Relaxed structures from a DFT study of these cases:
- bis(ethylcyclopentadienyl)ruthenium adsorbed on a full inhibitor layer of butylphosphonic acid (bound by BuPO3H2 + OH* → PC4H10O3* + H2O; 4.5 per nm²) on hydroxylated monoclinic ZrO2(-111), with 4.5 bridging OH per nm²
- the reaction [C4H10O3P]H* + Ru(EtCp)2 → [C4H10O3P]Ru(EtCp)* + EtCpH (Ru(EtCp)2 = bis(ethylcyclopentadienyl)ruthenium) at a full inhibitor layer of butylphosphonic acid (bound by BuPO3H2 + OH* → PC4H10O3* + H2O; 4.5 per nm²) on hydroxylated monoclinic ZrO2(-111), with 4.5 bridging OH per nm²
- the reaction O-H* + Ru(EtCp)2 → O-Ru(EtCp)* + EtCpH (Ru(EtCp)2 = bis(ethylcyclopentadienyl)ruthenium) at a full inhibitor layer of butylphosphonic acid (bound by BuPO3H2 + OH* → PC4H10O3* + H2O; 4.5 per nm²) on hydroxylated monoclinic ZrO2(-111), with 4.5 bridging OH per nm²
- bis(ethylcyclopentadienyl)ruthenium adsorbed on a full inhibitor layer of butylphosphonic acid (bound by BuPO3H2 + OH* → PC4H10O3* + H2O; 4.5 per nm²), less one molecule per cell, on hydroxylated monoclinic ZrO2(-111), with 4.5 bridging OH per nm²
- the reaction [C4H10O3P]H* + Ru(EtCp)2 → [C4H10O3P]Ru(EtCp)* + EtCpH (Ru(EtCp)2 = bis(ethylcyclopentadienyl)ruthenium) at a full inhibitor layer of butylphosphonic acid (bound by BuPO3H2 + OH* → PC4H10O3* + H2O; 4.5 per nm²), less one molecule per cell, on hydroxylated monoclinic ZrO2(-111), with 4.5 bridging OH per nm²
- the reaction O-H* + Ru(EtCp)2 → O-Ru(EtCp)* + EtCpH (Ru(EtCp)2 = bis(ethylcyclopentadienyl)ruthenium) at a full inhibitor layer of butylphosphonic acid (bound by BuPO3H2 + OH* → PC4H10O3* + H2O; 4.5 per nm²), less one molecule per cell, on hydroxylated monoclinic ZrO2(-111), with 4.5 bridging OH per nm²

They can include metastable forms and reference structures, such as a clean host or a free molecule. Learned potentials proposed many of the starting structures, and made any amorphous part.

A slab (C24H66O90P6Zr36), relaxed in r2SCAN+rVV10 with the first 45 atoms held:
222
Lattice="11.9703 0 0 -4.9808 11.1149 0 0 0 32.5" pbc="T T F"
H 0.136 2.003 6.001
H 6.455 5.707 6.001
H 0.808 9.414 6
H 7.439 2.711 6.131
H 1.79 6.416 6.131
H -3.862 10.115 6.135
O -0.314 2.757 6.399
O 6.005 6.461 6.4
O 0.357 10.167 6.4
O 7.946 3.331 6.665
O 2.297 7.037 6.664
O -3.355 10.739 6.665
O 10.665 0.424 7.316
O 5.014 4.129 7.315
O -0.636 7.834 7.316
O 4.149 0.677 7.63
O 8.146 0.699 7.563
Zr 9.684 2.355 7.648
O -1.501 4.382 7.631
O 2.496 4.404 7.561
Zr 4.033 6.059 7.648
O -3.155 8.109 7.562
O 4.819 8.087 7.63
Zr -1.617 9.764 7.648
Zr 3.741 2.632 8.046
Zr -1.91 6.337 8.046
Zr 4.411 10.042 8.046
Zr 6.226 0.108 8.101
Zr 0.575 3.813 8.1
Zr 6.894 7.518 8.101
O 1.751 2.014 8.175
O 8.07 5.719 8.178
O 2.42 9.424 8.178
Zr 0.501 0.4 8.405
Zr 6.821 4.106 8.405
Zr 1.17 7.811 8.405
O 5.89 2.14 8.743
O 0.24 5.845 8.743
O 6.559 9.55 8.743
O -0.659 2.231 9.026
O 5.661 5.936 9.027
O 0.01 9.641 9.027
O 8.57 3.07 9.241
O 2.919 6.775 9.241
O -2.731 10.48 9.241
O 3.806 3.039 9.982
O -1.844 6.716 9.989
O 4.464 10.437 9.976
O 6.671 0.192 10.314
O 1.028 3.913 10.323
O 7.351 7.593 10.315
O 0.24 0.312 10.538
O 6.567 4.022 10.543
O 0.908 7.723 10.537
Zr 5.554 2.049 10.881
Zr -0.108 5.751 10.891
Zr 6.209 9.448 10.858
O 4.248 0.472 11.048
O 4.914 7.866 11.015
O -1.404 4.158 11.062
Zr 6.063 6.041 11.135
Zr 0.388 9.751 11.146
Zr -0.258 2.338 11.152
Zr 2.972 7.261 11.244
Zr -2.681 10.962 11.235
Zr 8.619 3.518 11.268
O 9.767 1.716 11.438
O 4.103 5.467 11.432
O -1.552 9.151 11.418
Zr 8.425 0.162 11.583
Zr 2.802 3.88 11.582
Zr -2.836 7.553 11.591
O 1.824 1.878 11.814
O 8.133 5.56 11.862
O 2.421 9.284 11.854
O 7.305 1.982 12.102
O 1.679 5.716 12.108
O -3.978 9.387 12.06
O 4.539 2.967 12.449
O 5.119 10.223 12.431
O -1.113 6.612 12.483
O -0.133 2.837 13.183
O 6.15 6.502 13.173
O 0.422 10.174 13.226
O 8.923 3.634 13.444
O -2.318 11.098 13.433
O 3.339 7.474 13.484
O 8.103 0.018 13.691
O 2.468 3.754 13.715
O -3.195 7.498 13.695
O 0.164 0.189 13.812
Zr 1.541 1.752 13.937
Zr 7.889 5.435 13.972
Zr 2.126 9.185 13.963
O 0.88 7.588 14.148
Zr -3.65 9.507 14.221
O 6.548 3.892 14.292
Zr 2.027 5.781 14.322
Zr 5.244 10.824 14.388
O 5.675 1.467 14.471
Zr 7.651 2.039 14.475
Zr 4.569 3.35 14.462
Zr -1.114 7.084 14.546
O 6.414 8.924 14.643
Zr -1.321 3.63 14.655
O 0.167 5.088 14.673
Zr 5.056 7.273 14.678
O 9.769 1.666 14.771
O 4.088 5.411 14.849
Zr -0.683 11.007 14.772
O -2.333 5.467 15.009
O -1.628 9.099 14.966
O 3.263 1.759 15.153
O 3.913 9.167 15.296
O 6.957 6.346 15.696
O 0.541 1.902 15.841
O 1.199 9.809 15.808
O -3.53 10.669 16.087
O 7.506 0.767 16.266
H 3.938 9.193 16.262
H 2.815 2.299 16.441
O 8.172 3.263 16.363
O 1.959 6.372 16.42
O 5.975 11.081 16.473
P 0.403 0.561 16.614
O -0.534 6.945 16.632
O -1.378 3.559 16.803
O 4.979 3.615 16.759
P 1.445 10.979 16.809
O 4.987 0.412 16.938
O 5.149 7.343 16.932
P 6.505 6.681 17.126
H 7.84 8.575 17.23
H 9.904 0.99 17.266
O 2.667 2.821 17.325
P 0.7 6.351 17.294
P 9.261 3.072 17.404
H -0.23 4.34 17.405
H 6.026 4.619 17.425
O 0.475 4.899 17.844
O 9.478 1.605 17.924
P 4.028 3.281 17.901
C 7.694 7.741 17.927
O 6.455 5.364 17.962
H 8.646 7.199 17.973
H 3.077 8.716 17.964
H 4.843 1.379 18.147
H 4.084 10.164 18.068
H 2.83 0.687 18.367
C 0.683 0.819 18.374
H 3.892 5.549 18.546
C 3.238 9.641 18.527
C 1.994 10.525 18.455
H 0.641 1.895 18.562
H 1.084 8.277 18.584
H -2.931 10.284 18.618
O 4.664 2.15 18.787
H 8.628 4.922 18.762
C 0.97 7.227 18.832
C 1.993 0.228 18.882
H 7.179 0.384 18.915
H 11.803 0.36 18.89
C 8.986 3.913 18.964
C 3.633 4.605 19.037
H 1.154 10.091 19.003
H 2.54 4.575 19.106
H 6.33 8.821 19.199
H 1.914 6.881 19.263
C 7.282 8.289 19.297
H 9.984 3.995 19.412
H -1.088 7.501 19.414
H 7.054 3.067 19.456
H -3.952 9.041 19.588
C -0.18 7.04 19.824
C 8.05 3.152 19.904
H -0.398 5.972 19.932
H 4.42 8.535 19.922
H 8.428 2.133 20.013
C 3.611 9.27 19.962
H 6.439 6.517 20.202
H 5.355 4.491 20.337
H 4.854 11.009 20.348
C 2.154 0.403 20.383
C 4.265 4.482 20.421
H 8.161 6.711 20.441
C 7.213 7.26 20.415
H 2.763 8.763 20.435
H 4.31 0.268 20.491
H 2.147 1.471 20.626
H -1.501 9.828 20.576
C 4.031 10.46 20.813
H 8.185 0.045 20.949
H 4 3.512 20.855
C -1.548 10.872 20.894
H -3.696 11.085 20.894
H 4.127 6.561 20.954
H 0.339 8.692 21.115
H 7.449 4.745 21.228
C 0.116 7.623 21.201
C 7.939 3.771 21.293
H 2.718 5.616 21.386
C 3.814 5.593 21.359
H 1.023 7.156 21.6
H 8.944 3.961 21.686
H 6.185 2.625 21.85
H -1.95 7.89 21.804
C 6.96 7.908 21.768
H 5.979 8.389 21.798
H 4.352 10.142 21.808
H 7.709 8.678 21.978
H -1.483 10.892 21.983
C 7.174 2.866 22.25
C -1.039 7.41 22.17
H -1.256 6.344 22.286
H 7.707 1.924 22.402
H 6.998 7.178 22.579
C 4.361 5.415 22.767
H 5.452 5.36 22.755
H 7.034 3.332 23.227
H 3.992 4.488 23.212
H -0.821 7.818 23.159
H 4.074 6.241 23.42

A slab (C38H84O90P6RuZr36), relaxed in r2SCAN+rVV10 with the first 45 atoms held:
255
Lattice="11.9703 0 0 -4.9808 11.1149 0 0 0 37.5" pbc="T T F"
H 0.136 2.003 6.001
H 6.455 5.707 6.001
H 0.808 9.414 6
H 7.439 2.711 6.131
H 1.79 6.416 6.131
H -3.862 10.115 6.135
O -0.314 2.757 6.399
O 6.005 6.461 6.4
O 0.357 10.167 6.4
O 7.946 3.331 6.665
O 2.297 7.037 6.664
O -3.355 10.739 6.665
O 10.665 0.424 7.316
O 5.014 4.129 7.315
O -0.636 7.834 7.316
O 4.149 0.677 7.63
O 8.146 0.699 7.563
Zr 9.684 2.355 7.648
O -1.501 4.382 7.631
O 2.496 4.404 7.561
Zr 4.033 6.059 7.648
O -3.155 8.109 7.562
O 4.819 8.087 7.63
Zr -1.617 9.764 7.648
Zr 3.741 2.632 8.046
Zr -1.91 6.337 8.046
Zr 4.411 10.042 8.046
Zr 6.226 0.108 8.101
Zr 0.575 3.813 8.1
Zr 6.894 7.518 8.101
O 1.751 2.014 8.175
O 8.07 5.719 8.178
O 2.42 9.424 8.178
Zr 0.501 0.4 8.405
Zr 6.821 4.106 8.405
Zr 1.17 7.811 8.405
O 5.89 2.14 8.743
O 0.24 5.845 8.743
O 6.559 9.55 8.743
O -0.659 2.231 9.026
O 5.661 5.936 9.027
O 0.01 9.641 9.027
O 8.57 3.07 9.241
O 2.919 6.775 9.241
O -2.731 10.48 9.241
O 3.807 3.038 9.982
O -1.848 6.718 9.992
O 4.47 10.437 9.973
O 6.67 0.199 10.317
O 1.029 3.91 10.321
O 7.354 7.596 10.319
O 0.24 0.311 10.54
O 6.57 4.025 10.545
O 0.906 7.718 10.535
Zr 5.545 2.051 10.884
Zr -0.11 5.754 10.889
Zr 6.216 9.447 10.864
O 4.918 7.862 11.017
O 4.244 0.472 11.051
O -1.403 4.163 11.051
Zr 6.066 6.042 11.145
Zr 0.388 9.748 11.137
Zr -0.256 2.339 11.152
Zr 2.978 7.25 11.238
Zr -2.687 10.96 11.244
Zr 8.624 3.537 11.26
O 9.765 1.725 11.437
O 4.107 5.459 11.436
O -1.556 9.153 11.414
Zr 8.435 0.161 11.571
Zr 2.801 3.87 11.584
Zr -2.84 7.56 11.603
O 1.818 1.877 11.826
O 2.434 9.273 11.828
O 8.129 5.574 11.873
O 7.312 1.994 12.104
O 1.678 5.707 12.108
O -3.982 9.39 12.081
O 5.122 10.226 12.425
O 4.521 2.952 12.452
O -1.113 6.616 12.489
O -0.136 2.848 13.18
O 6.155 6.508 13.189
O 0.424 10.15 13.202
O 8.929 3.665 13.427
O -2.338 11.098 13.446
O 3.349 7.452 13.478
O 8.089 0.01 13.671
O 2.472 3.751 13.723
O -3.189 7.51 13.712
O 0.161 0.19 13.837
Zr 2.141 9.169 13.928
Zr 1.539 1.756 13.965
Zr 7.893 5.446 13.996
O 0.883 7.579 14.142
O 6.518 3.916 14.235
Zr 2.03 5.771 14.312
Zr -3.666 9.524 14.273
O 5.678 1.466 14.425
Zr 7.639 2.07 14.372
Zr 5.225 10.832 14.393
Zr 4.55 3.335 14.483
Zr -1.113 7.094 14.542
O 6.407 8.921 14.635
O 9.727 1.682 14.725
Zr -1.318 3.614 14.658
O 0.174 5.085 14.7
Zr 5.06 7.276 14.687
Zr -0.679 11.005 14.741
O 4.093 5.396 14.893
O -2.308 5.475 15.019
O -1.639 9.113 14.992
O 3.257 1.749 15.178
O 3.914 9.159 15.28
O 7.003 6.407 15.737
O 0.478 1.945 15.81
O 1.267 9.802 15.754
O 7.494 0.814 16.243
O 8.139 3.422 16.222
H 3.938 9.195 16.245
O -3.582 10.737 16.201
O 1.953 6.368 16.401
O 5.909 11.068 16.419
P 0.284 0.615 16.618
H 3.092 1.866 16.688
O -0.53 6.995 16.665
P 1.406 10.991 16.736
O 4.953 0.374 16.82
O 5.005 3.42 16.773
O -1.413 3.48 16.82
O 5.134 7.346 16.934
P 6.46 6.633 17.158
H 8.487 1.246 17.291
P 9.136 3.234 17.349
H 5.903 4.529 17.296
P 0.699 6.355 17.279
H -0.282 4.356 17.37
O 3.065 2.113 17.689
O 0.437 4.899 17.807
O 6.327 5.263 17.871
H 8.602 7.398 17.866
O 9.01 1.796 17.967
H 3.015 4.981 17.979
P 4.264 3.03 18.054
H 7.351 8.607 18.097
H 3.179 8.801 18.117
H 4.085 10.313 18.056
C 7.578 7.545 18.233
C 0.292 1.147 18.333
H -0.463 1.936 18.311
C 1.951 10.561 18.366
H 1.243 1.631 18.544
H 9.226 5.295 18.483
H 1.168 8.249 18.577
C 3.253 9.803 18.555
H 6.992 0.428 18.841
C 8.955 4.277 18.78
C 3.524 4.484 18.809
C 1.12 7.189 18.815
H 1.128 10.054 18.86
H 7.898 4.265 19.046
H 6.119 10.589 19.04
O 5.221 2.428 19.102
H 4.334 5.147 19.12
H 2.139 6.881 19.067
H -2.054 11.111 19.076
C 11.905 0.122 19.397
H -4.181 10.598 19.574
H -1.108 3.821 19.717
C 7.449 7.113 19.706
H 2.069 3.246 19.842
H 7.825 6.101 19.815
H -0.773 7.454 19.818
H 1.749 4.935 19.923
C 9.793 3.781 19.956
C 2.562 4.214 19.975
H -0.069 5.875 20.048
C 0.179 6.939 19.991
H 6.396 7.051 19.984
H 4.119 7.601 19.966
H 5.461 8.737 19.967
C 3.291 -0.001 20.093
H 9.55 2.733 20.122
H -0.131 9.519 20.072
C 3.54 9.682 20.052
H 7.514 1.352 20.358
C 4.477 8.544 20.389
H 3.958 10.628 20.409
H -2.716 7.99 20.482
H 7.875 9.054 20.521
H 10.44 1.123 20.597
H 2.591 9.554 20.582
C -0.642 10.291 20.619
C 11.479 0.803 20.702
Ru 4.934 1.21 20.692
C 8.177 8.021 20.686
H 0.077 1.733 20.825
H 6.208 3.53 20.956
H 2.151 1.636 21.1
H -2.133 5.583 21.14
C 2.899 0.861 21.159
C 9.517 4.541 21.244
H 1.123 8.422 21.242
C 7.122 1.582 21.343
C 0.794 7.383 21.316
C 3.199 4.309 21.356
H 8.435 4.567 21.407
H 3.727 5.269 21.437
H 3.962 3.531 21.475
H 1.712 6.809 21.482
H 4.593 8.41 21.468
C 6.408 2.729 21.656
H 6.045 10.158 21.898
C -0.426 10.621 21.991
C 6.637 11.073 21.96
C 7.906 7.662 22.141
H -4.295 10.776 22.13
C 3.663 0.554 22.342
H -0.698 3.837 22.308
C 10.19 3.894 22.447
H 1.395 4.948 22.377
H 8.237 6.649 22.377
H 6.836 7.72 22.357
H -1.053 7.826 22.359
H 1.682 3.22 22.477
C 2.177 4.195 22.48
C -0.144 7.236 22.504
H 8.217 0.076 22.608
C 7.644 0.994 22.572
H 9.821 2.875 22.59
H -0.449 6.198 22.645
H 0.31 10.172 22.64
H 11.279 0.515 22.84
H -3.553 8.347 22.821
C 6.525 2.954 23.14
H 7.066 3.895 23.323
H -1.969 4.453 23.368
H 0.328 7.571 23.431
H 2.634 4.327 23.463
C 7.329 1.777 23.625
C 3.43 1.128 23.705
H 3.646 2.199 23.703
H 5.572 3.057 23.672
H 2.358 1.051 23.919
H 5.29 0.46 24.591
H 9.314 0.166 24.779
C 4.221 0.426 24.8
H -1.051 10.491 24.877
C 7.716 1.606 25.053
H 2.764 10.555 25.126
H 8.379 2.438 25.328
C 8.399 0.282 25.364
H 6.832 1.732 25.69
H 4.047 0.896 25.769
H 8.665 0.217 26.419

A slab (C31H74O90P6RuZr36), relaxed in r2SCAN+rVV10 with the first 45 atoms held:
238
Lattice="11.9703 0 0 -4.9808 11.1149 0 0 0 37.5" pbc="T T F"
H 0.136 2.003 6.001
H 6.455 5.707 6.001
H 0.808 9.414 6
H 7.439 2.711 6.131
H 1.79 6.416 6.131
H -3.862 10.115 6.135
O -0.314 2.757 6.399
O 6.005 6.461 6.4
O 0.357 10.167 6.4
O 7.946 3.331 6.665
O 2.297 7.037 6.664
O -3.355 10.739 6.665
O 10.665 0.424 7.316
O 5.014 4.129 7.315
O -0.636 7.834 7.316
O 4.149 0.677 7.63
O 8.146 0.699 7.563
Zr 9.684 2.355 7.648
O -1.501 4.382 7.631
O 2.496 4.404 7.561
Zr 4.033 6.059 7.648
O -3.155 8.109 7.562
O 4.819 8.087 7.63
Zr -1.617 9.764 7.648
Zr 3.741 2.632 8.046
Zr -1.91 6.337 8.046
Zr 4.411 10.042 8.046
Zr 6.226 0.108 8.101
Zr 0.575 3.813 8.1
Zr 6.894 7.518 8.101
O 1.751 2.014 8.175
O 8.07 5.719 8.178
O 2.42 9.424 8.178
Zr 0.501 0.4 8.405
Zr 6.821 4.106 8.405
Zr 1.17 7.811 8.405
O 5.89 2.14 8.743
O 0.24 5.845 8.743
O 6.559 9.55 8.743
O -0.659 2.231 9.026
O 5.661 5.936 9.027
O 0.01 9.641 9.027
O 8.57 3.07 9.241
O 2.919 6.775 9.241
O -2.731 10.48 9.241
O 3.805 3.039 9.983
O -1.846 6.72 9.995
O 4.47 10.439 9.971
O 6.668 0.199 10.317
O 1.031 3.911 10.325
O 7.355 7.596 10.317
O 0.24 0.31 10.54
O 6.571 4.027 10.545
O 0.905 7.719 10.535
Zr 5.542 2.053 10.885
Zr -0.111 5.757 10.896
Zr 6.217 9.444 10.861
O -1.403 4.166 11.046
O 4.916 7.862 11.012
O 4.244 0.469 11.054
Zr 6.069 6.043 11.142
Zr 0.386 9.748 11.135
Zr -0.257 2.341 11.151
Zr 2.977 7.249 11.236
Zr -2.689 10.956 11.242
Zr 8.624 3.542 11.26
O 9.764 1.727 11.439
O 4.109 5.458 11.438
O -1.554 9.153 11.412
Zr 8.434 0.162 11.564
Zr 2.802 3.871 11.59
Zr -2.836 7.56 11.611
O 1.819 1.873 11.828
O 2.427 9.274 11.831
O 8.135 5.579 11.872
O 7.311 1.997 12.104
O 1.68 5.71 12.111
O -3.984 9.386 12.081
O 5.113 10.218 12.417
O 4.519 2.941 12.454
O -1.106 6.624 12.504
O -0.133 2.864 13.172
O 6.168 6.525 13.177
O 0.417 10.145 13.213
O 8.937 3.679 13.424
O -2.339 11.077 13.443
O 3.344 7.456 13.473
O 8.086 0.012 13.663
O 2.47 3.752 13.731
O -3.176 7.523 13.722
O 0.152 0.195 13.815
Zr 2.145 9.17 13.929
Zr 1.526 1.752 13.955
Zr 7.894 5.454 13.997
O 6.517 3.919 14.213
O 0.887 7.588 14.166
Zr 2.04 5.774 14.319
Zr -3.674 9.527 14.276
Zr 7.644 2.082 14.359
Zr 5.214 10.84 14.379
O 5.684 1.454 14.46
Zr 4.553 3.337 14.491
Zr -1.099 7.09 14.574
O 6.4 8.939 14.631
O 9.726 1.694 14.706
Zr -1.312 3.623 14.663
O 0.174 5.103 14.697
Zr 5.062 7.285 14.671
Zr -0.686 10.998 14.733
O 4.111 5.397 14.866
O -2.307 5.486 15.025
O -1.64 9.12 15.046
O 3.253 1.728 15.144
O 3.912 9.167 15.276
O 6.994 6.432 15.715
O 0.425 1.975 15.784
O 1.29 9.807 15.783
O 7.538 0.817 16.212
O 8.13 3.43 16.207
H 3.961 9.171 16.241
O -3.637 10.778 16.185
O 2.003 6.363 16.401
O 5.859 11.089 16.411
P 0.223 0.654 16.611
H 3.016 1.937 16.605
O 5.001 3.382 16.735
O -0.47 6.96 16.724
P 1.482 10.996 16.743
O -1.436 3.553 16.825
O 4.999 0.357 16.891
O 5.1 7.341 16.898
P 6.418 6.614 17.134
H 5.831 4.49 17.221
H 8.592 1.246 17.258
P 9.119 3.268 17.347
P 0.772 6.303 17.309
H -0.239 4.329 17.365
O 2.975 2.197 17.595
O 0.541 4.817 17.757
O 6.274 5.23 17.795
O 9.058 1.816 17.94
P 4.287 2.928 18.03
H 8.537 7.288 17.976
H 7.336 8.57 18.08
H 3.162 4.96 18.183
H 4.147 10.301 18.243
H -2.925 10.5 18.181
C 0.254 1.193 18.327
H -0.331 2.114 18.279
C 7.499 7.501 18.255
H 3.178 8.839 18.373
C 2.022 10.673 18.409
H -1.237 8.475 18.511
H 1.271 1.504 18.553
H 9.169 5.296 18.565
C 3.271 9.867 18.735
H 7.112 0.566 18.832
C 8.87 4.271 18.801
H 1.17 8.118 18.8
C 3.686 4.357 18.928
C 1.23 7.034 18.899
O 5.132 2.088 18.973
H 7.801 4.263 19.005
H 2.289 6.788 19.034
H 1.194 10.135 18.951
Ru 4.575 0.022 19.111
C -2.315 10.362 19.06
H 5.656 11.1 19.111
C -1.389 9.28 19.218
H 4.533 4.942 19.287
C 11.643 0.282 19.402
H 7.247 10.481 19.484
C 7.208 7.109 19.713
H 2.222 3.043 19.837
H -1.263 3.694 19.808
H 7.392 6.045 19.841
H 6.143 7.242 19.91
C 9.629 3.713 20.003
H 9.316 2.677 20.134
C 2.781 3.948 20.093
H 0.263 5.481 20.052
C 0.428 6.558 20.116
H -0.569 7.005 20.107
C 2.802 0.136 20.183
H 2.018 4.71 20.231
H 2.257 1.051 20.342
C 3.436 9.879 20.256
H 4.068 7.823 20.437
H 5.39 8.995 20.429
C -0.673 9.535 20.428
H -2.886 7.648 20.604
H 7.934 8.951 20.567
H 3.77 10.876 20.566
C 8.022 7.877 20.744
H 2.446 9.748 20.708
C -0.373 0.993 20.768
H 0.369 1.799 20.781
C 4.375 8.816 20.78
H 0.149 8.96 20.816
H 10.638 1.495 20.871
C -1.14 10.746 21.043
H -2.24 5.492 21.22
H 4.328 3.017 21.252
C 9.351 4.467 21.294
C 3.533 3.755 21.402
H 8.266 4.548 21.428
C 1.131 6.883 21.436
H 1.541 7.898 21.409
H 2.009 6.237 21.545
H 4.037 4.695 21.661
H 4.394 8.801 21.872
H -4.169 10.709 21.934
C 11.814 0.098 21.979
H 6.067 10.44 22.051
C 7.609 7.564 22.175
H 2.123 2.383 22.331
H 6.564 7.829 22.349
C 4.32 0.153 22.357
H 4.265 1.242 22.365
H -0.941 3.614 22.379
H 7.722 6.502 22.401
C 2.61 3.34 22.541
C 9.955 3.769 22.506
H 0.397 11.008 22.467
C 0.22 6.727 22.644
H -0.655 7.379 22.559
H 9.501 2.786 22.653
H 1.818 4.08 22.691
H -0.148 5.703 22.727
H -0.189 0.681 22.903
H 8.216 8.125 22.89
H 9.803 4.347 23.42
H 3.148 3.235 23.486
H -1.407 9.609 23.55
C -1.453 10.7 23.538
H -2.504 10.989 23.479
H 0.736 6.973 23.574
H -1.055 11.067 24.485
